Relaxed structures: HfZr3CN3

In HfZr3CN3, every Zr atom was replaced by Ti, Nb or Ta. Each began in the structure of HfZr3CN3, and the atoms and the lattice relaxed within its symmetry.

HfZr3CN3 (Pm-3m), relaxed in LDA (VASP):
{"group": "Pm-3m", "cell": {"a": 4.543}, "sites": [["C", "1b", 0.5, 0.5, 0.5], ["Hf", "1a", 0, 0, 0], ["N", "3d", 0, 0, 0.5], ["Zr", "3c", 0, 0.5, 0.5]]}

HfZr3CN3 (Pm-3m), relaxed in r2SCAN-L (VASP):
{"group": "Pm-3m", "cell": {"a": 4.603}, "sites": [["C", "1b", 0.5, 0.5, 0.5], ["Hf", "1a", 0, 0, 0], ["N", "3d", 0, 0, 0.5], ["Zr", "3c", 0, 0.5, 0.5]]}

HfTi3CN3 (Pm-3m), relaxed in LDA (VASP):
{"group": "Pm-3m", "cell": {"a": 4.287}, "sites": [["C", "1b", 0.5, 0.5, 0.5], ["Hf", "1a", 0, 0, 0], ["N", "3d", 0, 0, 0.5], ["Ti", "3c", 0, 0.5, 0.5]]}

HfTi3CN3 (Pm-3m), relaxed in r2SCAN-L (VASP):
{"group": "Pm-3m", "cell": {"a": 4.347}, "sites": [["C", "1b", 0.5, 0.5, 0.5], ["Hf", "1a", 0, 0, 0], ["N", "3d", 0, 0, 0.5], ["Ti", "3c", 0, 0.5, 0.5]]}

HfNb3CN3 (Pm-3m), relaxed in r2SCAN (VASP):
{"group": "Pm-3m", "cell": {"a": 4.454}, "sites": [["C", "1b", 0.5, 0.5, 0.5], ["Hf", "1a", 0, 0, 0], ["N", "3d", 0, 0, 0.5], ["Nb", "3c", 0, 0.5, 0.5]]}

HfNb3CN3 (Pm-3m), relaxed in LDA (VASP):
{"group": "Pm-3m", "cell": {"a": 4.424}, "sites": [["C", "1b", 0.5, 0.5, 0.5], ["Hf", "1a", 0, 0, 0], ["N", "3d", 0, 0, 0.5], ["Nb", "3c", 0, 0.5, 0.5]]}

HfNb3CN3 (Pm-3m), relaxed in r2SCAN-L (VASP):
{"group": "Pm-3m", "cell": {"a": 4.463}, "sites": [["C", "1b", 0.5, 0.5, 0.5], ["Hf", "1a", 0, 0, 0], ["N", "3d", 0, 0, 0.5], ["Nb", "3c", 0, 0.5, 0.5]]}

HfTa3CN3 (Pm-3m), relaxed in r2SCAN (VASP):
{"group": "Pm-3m", "cell": {"a": 4.444}, "sites": [["C", "1b", 0.5, 0.5, 0.5], ["Hf", "1a", 0, 0, 0], ["N", "3d", 0, 0, 0.5], ["Ta", "3c", 0, 0.5, 0.5]]}

HfTa3CN3 (Pm-3m), relaxed in LDA (VASP):
{"group": "Pm-3m", "cell": {"a": 4.398}, "sites": [["C", "1b", 0.5, 0.5, 0.5], ["Hf", "1a", 0, 0, 0], ["N", "3d", 0, 0, 0.5], ["Ta", "3c", 0, 0.5, 0.5]]}

HfTa3CN3 (Pm-3m), relaxed in r2SCAN-L (VASP):
{"group": "Pm-3m", "cell": {"a": 4.454}, "sites": [["C", "1b", 0.5, 0.5, 0.5], ["Hf", "1a", 0, 0, 0], ["N", "3d", 0, 0, 0.5], ["Ta", "3c", 0, 0.5, 0.5]]}

HfTa3CN3 (Pm-3m), held on the lattice of HfZr3CN3, relaxed in r2SCAN (VASP):
{"group": "Pm-3m", "cell": {"a": 4.599}, "sites": [["C", "1b", 0.5, 0.5, 0.5], ["Hf", "1a", 0, 0, 0], ["N", "3d", 0, 0, 0.5], ["Ta", "3c", 0, 0.5, 0.5]]}

HfTa3CN3 (Pm-3m), held on the lattice of HfZr3CN3, relaxed in PBEsol (Quantum ESPRESSO):
{"group": "Pm-3m", "cell": {"a": 4.567}, "sites": [["C", "1b", 0.5, 0.5, 0.5], ["Hf", "1a", 0, 0, 0], ["N", "3d", 0, 0, 0.5], ["Ta", "3c", 0, 0.5, 0.5]]}

HfTa3CN3 (Pm-3m), held on the lattice of HfZr3CN3, relaxed in LDA (VASP):
{"group": "Pm-3m", "cell": {"a": 4.543}, "sites": [["C", "1b", 0.5, 0.5, 0.5], ["Hf", "1a", 0, 0, 0], ["N", "3d", 0, 0, 0.5], ["Ta", "3c", 0, 0.5, 0.5]]}

HfTa3CN3 (Pm-3m), held on the lattice of HfZr3CN3, relaxed in r2SCAN-L (VASP):
{"group": "Pm-3m", "cell": {"a": 4.603}, "sites": [["C", "1b", 0.5, 0.5, 0.5], ["Hf", "1a", 0, 0, 0], ["N", "3d", 0, 0, 0.5], ["Ta", "3c", 0, 0.5, 0.5]]}
